Relaxed structures: P-3m1 HfTe2(0001) on P6222 TaGe2(10-10)

10 cells of HfTe2(0001) on 4 of TaGe2(10-10), with [1-100] along [0001]; the film is strained by −0.1% and −2.0% in the plane and +1.0% along its normal. The learned potential PET-MAD placed the film on the substrate, for up to three pairs of terminations. DFT then relaxed up to 6 Å on each side of the interface, with the rest of the substrate held and the rest of the film rigid, and the same atoms of each slab alone.

The interface (72 Ge, 20 Hf, 36 Ta and 40 Te atoms), relaxed in r2SCAN+rVV10:
168
Lattice="0 6.7315 0 -19.7923 0 0 0 0 38.4" pbc="T T F"
Ge -18.798 0.06 6.848
Ge -13.85 0.06 6.848
Ge -8.902 0.06 6.848
Ge -3.954 0.06 6.848
Ge -15.828 4.441 6.837
Ge -10.88 4.441 6.837
Ge -5.932 4.441 6.837
Ge -0.984 4.441 6.837
Ge -17.308 2.247 7.49
Ge -12.36 2.247 7.49
Ge -7.412 2.247 7.49
Ge -2.463 2.247 7.49
Ta -16.153 0.02 8.306
Ta -11.204 0.02 8.306
Ta -6.256 0.02 8.306
Ta -1.308 0.02 8.306
Ta -18.482 4.469 8.304
Ta -13.534 4.469 8.304
Ta -8.586 4.469 8.304
Ta -3.638 4.469 8.304
Ge -19.784 2.243 8.752
Ge -14.836 2.243 8.752
Ge -9.888 2.243 8.752
Ge -4.94 2.243 8.752
Ge -18.593 0.03 9.657
Ge -13.645 0.03 9.657
Ge -8.696 0.03 9.657
Ge -3.748 0.03 9.657
Ge -16.044 4.451 9.651
Ge -11.096 4.451 9.651
Ge -6.148 4.451 9.651
Ge -1.2 4.451 9.651
Ta -17.319 2.242 10.432
Ta -12.371 2.242 10.432
Ta -7.423 2.242 10.432
Ta -2.475 2.242 10.432
Ge -18.576 4.497 11.07
Ge -13.628 4.497 11.07
Ge -8.68 4.497 11.07
Ge -3.732 4.497 11.07
Ge -16.056 6.718 11.072
Ge -11.108 6.718 11.072
Ge -6.16 6.718 11.072
Ge -1.212 6.718 11.072
Ge -14.845 2.243 11.736
Ge -9.898 2.243 11.736
Ge -4.949 2.243 11.736
Ge -0.001 2.243 11.736
Ta -18.555 0 12.527
Ta -13.607 0 12.527
Ta -8.659 0 12.527
Ta -3.711 0 12.527
Ta -16.081 4.488 12.527
Ta -11.133 4.488 12.527
Ta -6.185 4.488 12.527
Ta -1.237 4.488 12.527
Ge -17.318 2.244 13.267
Ge -12.37 2.244 13.267
Ge -7.422 2.244 13.267
Ge -2.474 2.244 13.267
Ge -18.532 4.51 13.978
Ge -13.583 4.51 13.984
Ge -8.633 4.507 13.994
Ge -3.687 4.507 13.985
Ge -16.105 6.711 13.983
Ge -11.152 6.709 13.982
Ge -6.206 6.713 13.985
Ge -1.258 6.715 13.982
Ta -14.844 2.245 14.638
Ta -0.007 2.253 14.644
Ta -9.889 2.234 14.655
Ta -4.95 2.245 14.654
Ge -18.531 0.03 15.414
Ge -13.588 0.017 15.439
Ge -3.67 0.033 15.417
Ge -16.103 4.472 15.433
Ge -11.154 4.462 15.427
Ge -6.217 4.46 15.428
Ge -1.267 4.472 15.432
Ge -8.627 0.016 15.453
Ge -12.369 2.234 15.949
Ge -7.425 2.234 16.027
Ge -17.32 2.256 15.951
Ge -2.468 2.254 16.014
Ta -16.097 0.027 16.795
Ta -11.118 0.016 16.777
Ta -6.126 0.013 16.78
Ta -1.208 0.023 16.791
Ta -18.572 4.48 16.758
Ta -13.611 4.453 16.791
Ta -8.671 4.468 16.825
Ta -3.731 4.49 16.775
Ge -4.934 2.253 17.612
Ge -0.018 2.264 17.64
Ge -14.859 2.247 17.666
Ge -9.876 2.227 17.68
Ge -16.308 4.628 18.398
Ge -11.315 4.566 18.367
Ge -6.338 4.567 18.354
Ge -1.444 4.626 18.392
Ge -13.389 6.576 18.379
Ge -8.355 6.585 18.42
Ge -18.396 6.655 18.364
Ge -3.483 6.665 18.366
Ta -12.393 2.214 18.616
Ta -17.328 2.263 18.62
Ta -7.393 2.235 18.75
Ta -2.488 2.291 18.726
Te -5.053 1.996 21.004
Te -1.032 1.978 21.143
Te -8.933 2.099 21.235
Te -18.822 5.403 21.226
Te -3.044 5.412 21.201
Te -16.787 2.019 21.313
Te -14.843 5.428 21.307
Te -10.89 5.483 21.325
Te -6.991 5.467 21.281
Te -12.872 2.103 21.354
Hf -3.098 3.131 22.895
Hf -18.905 3.159 22.985
Hf -6.918 3.211 23.007
Hf -1.077 6.428 22.988
Hf -4.996 6.516 22.999
Hf -14.848 3.24 23.129
Hf -10.817 3.281 23.105
Hf -16.876 6.438 23.072
Hf -12.86 6.516 23.12
Hf -8.889 6.582 23.1
Te -18.898 0.896 24.717
Te -3.011 0.914 24.705
Te -1.105 4.201 24.714
Te -4.95 4.271 24.749
Te -14.901 0.923 24.792
Te -10.886 0.98 24.807
Te -6.898 0.96 24.787
Te -16.93 4.22 24.806
Te -8.851 4.319 24.831
Te -12.859 4.29 24.864
Te -16.853 2.028 28.036
Te -12.895 2.028 28.036
Te -8.936 2.028 28.036
Te -4.978 2.028 28.036
Te -1.019 2.028 28.036
Te -18.832 5.394 28.036
Te -14.874 5.394 28.036
Te -10.915 5.394 28.036
Te -6.957 5.394 28.036
Te -2.998 5.394 28.036
Hf -18.832 3.131 29.802
Hf -14.873 3.131 29.802
Hf -10.915 3.131 29.802
Hf -6.956 3.131 29.802
Hf -2.998 3.131 29.802
Hf -16.853 6.497 29.802
Hf -12.894 6.497 29.802
Hf -8.936 6.497 29.802
Hf -4.977 6.497 29.802
Hf -1.019 6.497 29.802
Te -18.83 0.883 31.575
Te -14.871 0.883 31.575
Te -10.913 0.883 31.575
Te -6.954 0.883 31.575
Te -2.996 0.883 31.575
Te -16.851 4.248 31.575
Te -12.892 4.248 31.575
Te -8.934 4.248 31.575
Te -4.975 4.248 31.575
Te -1.017 4.248 31.575

The strained slab of P-3m1 HfTe2(0001) alone (20 Hf and 40 Te atoms), relaxed in r2SCAN+rVV10:
60
Lattice="0 6.7315 0 -19.7923 0 0 0 0 24" pbc="T T F"
Te -16.843 2.071 6.804
Te -12.884 2.072 6.804
Te -8.925 2.072 6.806
Te -4.966 2.072 6.805
Te -1.01 2.072 6.806
Te -18.822 5.437 6.806
Te -14.864 5.437 6.804
Te -10.905 5.438 6.805
Te -6.946 5.437 6.805
Te -2.989 5.437 6.805
Hf -18.82 3.178 8.576
Hf -14.862 3.178 8.574
Hf -10.903 3.179 8.575
Hf -6.944 3.179 8.576
Hf -2.986 3.178 8.576
Hf -16.842 6.544 8.576
Hf -12.884 6.544 8.575
Hf -8.925 6.545 8.576
Hf -4.967 6.544 8.576
Hf -1.008 6.543 8.577
Te -18.822 0.926 10.344
Te -14.863 0.927 10.343
Te -10.905 0.927 10.343
Te -6.946 0.927 10.345
Te -2.988 0.927 10.345
Te -16.842 4.293 10.344
Te -12.885 4.293 10.342
Te -8.925 4.293 10.344
Te -4.967 4.293 10.345
Te -1.008 4.292 10.344
Te -16.831 2.034 13.657
Te -12.872 2.034 13.657
Te -8.914 2.034 13.657
Te -4.955 2.034 13.657
Te -0.997 2.034 13.657
Te -18.81 5.399 13.657
Te -14.851 5.399 13.657
Te -10.893 5.399 13.657
Te -6.934 5.399 13.657
Te -2.976 5.399 13.657
Hf -18.809 3.136 15.424
Hf -14.851 3.136 15.424
Hf -10.892 3.136 15.424
Hf -6.934 3.136 15.424
Hf -2.975 3.136 15.424
Hf -16.83 6.502 15.424
Hf -12.872 6.502 15.424
Hf -8.913 6.502 15.424
Hf -4.955 6.502 15.424
Hf -0.996 6.502 15.424
Te -18.807 0.888 17.196
Te -14.849 0.888 17.196
Te -10.89 0.888 17.196
Te -6.932 0.888 17.196
Te -2.973 0.888 17.196
Te -16.828 4.254 17.196
Te -12.869 4.254 17.196
Te -8.911 4.254 17.196
Te -4.953 4.254 17.196
Te -0.994 4.254 17.196

The interface (72 Ge, 20 Hf, 36 Ta and 40 Te atoms), relaxed in r2SCAN+rVV10:
168
Lattice="0 6.7315 0 -19.7923 0 0 0 0 38.4" pbc="T T F"
Ta -19.788 2.245 6.783
Ta -14.84 2.245 6.783
Ta -9.892 2.245 6.783
Ta -4.944 2.245 6.783
Ge -15.875 4.648 6.903
Ge -10.927 4.648 6.903
Ge -5.979 4.648 6.903
Ge -1.031 4.648 6.903
Ge -18.735 6.578 6.911
Ge -13.787 6.578 6.911
Ge -8.839 6.578 6.911
Ge -3.891 6.578 6.911
Ge -17.312 2.251 7.647
Ge -12.364 2.251 7.647
Ge -7.416 2.251 7.647
Ge -2.468 2.251 7.647
Ta -16.063 0.016 8.546
Ta -11.115 0.016 8.546
Ta -6.167 0.016 8.546
Ta -1.218 0.016 8.546
Ta -18.571 4.473 8.551
Ta -13.623 4.473 8.551
Ta -8.675 4.473 8.551
Ta -3.727 4.473 8.551
Ge -19.788 2.243 9.393
Ge -14.84 2.243 9.393
Ge -9.892 2.243 9.393
Ge -4.943 2.243 9.393
Ge -18.551 0.014 9.895
Ge -13.603 0.014 9.895
Ge -8.655 0.014 9.895
Ge -3.707 0.014 9.895
Ge -16.084 4.473 9.892
Ge -11.136 4.473 9.892
Ge -6.187 4.473 9.892
Ge -1.239 4.473 9.892
Ta -17.32 2.244 10.672
Ta -12.372 2.244 10.672
Ta -7.424 2.244 10.672
Ta -2.476 2.244 10.672
Ge -18.577 4.511 11.356
Ge -13.629 4.511 11.356
Ge -8.681 4.511 11.356
Ge -3.733 4.511 11.356
Ge -16.055 6.708 11.357
Ge -11.107 6.708 11.357
Ge -6.159 6.708 11.357
Ge -1.21 6.708 11.357
Ge -14.844 2.244 12.065
Ge -9.896 2.244 12.065
Ge -4.948 2.244 12.065
Ge 0 2.244 12.065
Ta -18.555 0 12.806
Ta -13.607 0 12.806
Ta -8.659 0 12.806
Ta -3.711 0 12.806
Ta -16.081 4.488 12.806
Ta -11.133 4.488 12.806
Ta -6.185 4.488 12.806
Ta -1.237 4.488 12.806
Ge -17.319 2.244 13.579
Ge -12.373 2.244 13.581
Ge -7.42 2.242 13.585
Ge -2.471 2.243 13.58
Ge -18.539 4.496 14.27
Ge -13.589 4.498 14.271
Ge -8.634 4.497 14.272
Ge -3.688 4.495 14.265
Ge -16.1 6.724 14.27
Ge -11.154 6.724 14.267
Ge -6.207 6.72 14.27
Ge -1.254 6.719 14.267
Ta -14.842 2.247 14.912
Ta -9.896 2.241 14.905
Ta -4.949 2.243 14.901
Ta -0.003 2.244 14.903
Ge -18.505 0.043 15.684
Ge -13.563 0.041 15.714
Ge -8.611 0.043 15.713
Ge -3.653 0.046 15.677
Ge -16.137 4.447 15.68
Ge -11.179 4.449 15.679
Ge -6.228 4.444 15.715
Ge -1.284 4.444 15.721
Ge -17.329 2.241 16.467
Ge -12.374 2.244 16.454
Ge -7.421 2.245 16.471
Ge -2.475 2.248 16.463
Ta -11.032 0.008 17.029
Ta -6.05 0.018 17.032
Ta -1.133 0.007 17.032
Ta -18.628 4.501 17.037
Ta -13.717 4.484 17.041
Ta -8.777 4.474 17.032
Ta -3.802 4.489 17.012
Ta -16.009 6.718 17.038
Ge -14.856 2.233 17.888
Ge -9.901 2.235 17.935
Ge -4.936 2.264 17.92
Ge -0.009 2.27 17.877
Ge -13.348 0.03 18.508
Ge -3.449 0.043 18.495
Ge -18.362 0.073 18.507
Ge -16.3 4.433 18.506
Ge -11.39 4.458 18.484
Ge -6.46 4.497 18.53
Ge -8.351 6.731 18.523
Ge -1.501 4.489 18.559
Te -1.59 2.181 21.244
Te -19.407 5.533 21.245
Te -17.425 2.129 21.264
Te -13.457 2.13 21.277
Te -9.492 2.128 21.32
Te -5.565 2.169 21.291
Te -15.496 5.457 21.262
Te -11.446 5.458 21.3
Te -7.52 5.511 21.333
Te -3.585 5.575 21.27
Hf -19.398 3.26 23.028
Hf -3.555 3.272 23.034
Hf -13.486 6.593 23.013
Hf -1.574 6.662 23.036
Hf -15.463 3.217 23.061
Hf -11.495 3.211 23.091
Hf -7.524 3.248 23.102
Hf -17.435 6.628 23.063
Hf -9.504 6.622 23.105
Hf -5.542 6.657 23.084
Te -19.408 1.015 24.812
Te -15.44 0.97 24.806
Te -11.528 0.958 24.82
Te -3.549 1.031 24.812
Te -17.431 4.359 24.804
Te -13.481 4.357 24.797
Te -9.517 4.353 24.839
Te -5.526 4.379 24.815
Te -1.583 4.39 24.78
Te -7.527 0.995 24.857
Te -17.425 2.103 28.072
Te -13.467 2.103 28.072
Te -9.508 2.103 28.072
Te -5.55 2.103 28.072
Te -1.591 2.103 28.072
Te -19.404 5.468 28.072
Te -15.446 5.468 28.072
Te -11.488 5.468 28.072
Te -7.529 5.468 28.072
Te -3.571 5.468 28.072
Hf -19.404 3.205 29.839
Hf -15.446 3.205 29.839
Hf -11.487 3.205 29.839
Hf -7.529 3.205 29.839
Hf -3.57 3.205 29.839
Hf -17.425 6.571 29.839
Hf -13.466 6.571 29.839
Hf -9.508 6.571 29.839
Hf -5.55 6.571 29.839
Hf -1.591 6.571 29.839
Te -19.402 0.957 31.611
Te -15.443 0.957 31.611
Te -11.485 0.957 31.611
Te -7.526 0.957 31.611
Te -3.568 0.957 31.611
Te -17.423 4.323 31.611
Te -13.464 4.323 31.611
Te -9.506 4.323 31.611
Te -5.547 4.323 31.611
Te -1.589 4.323 31.611
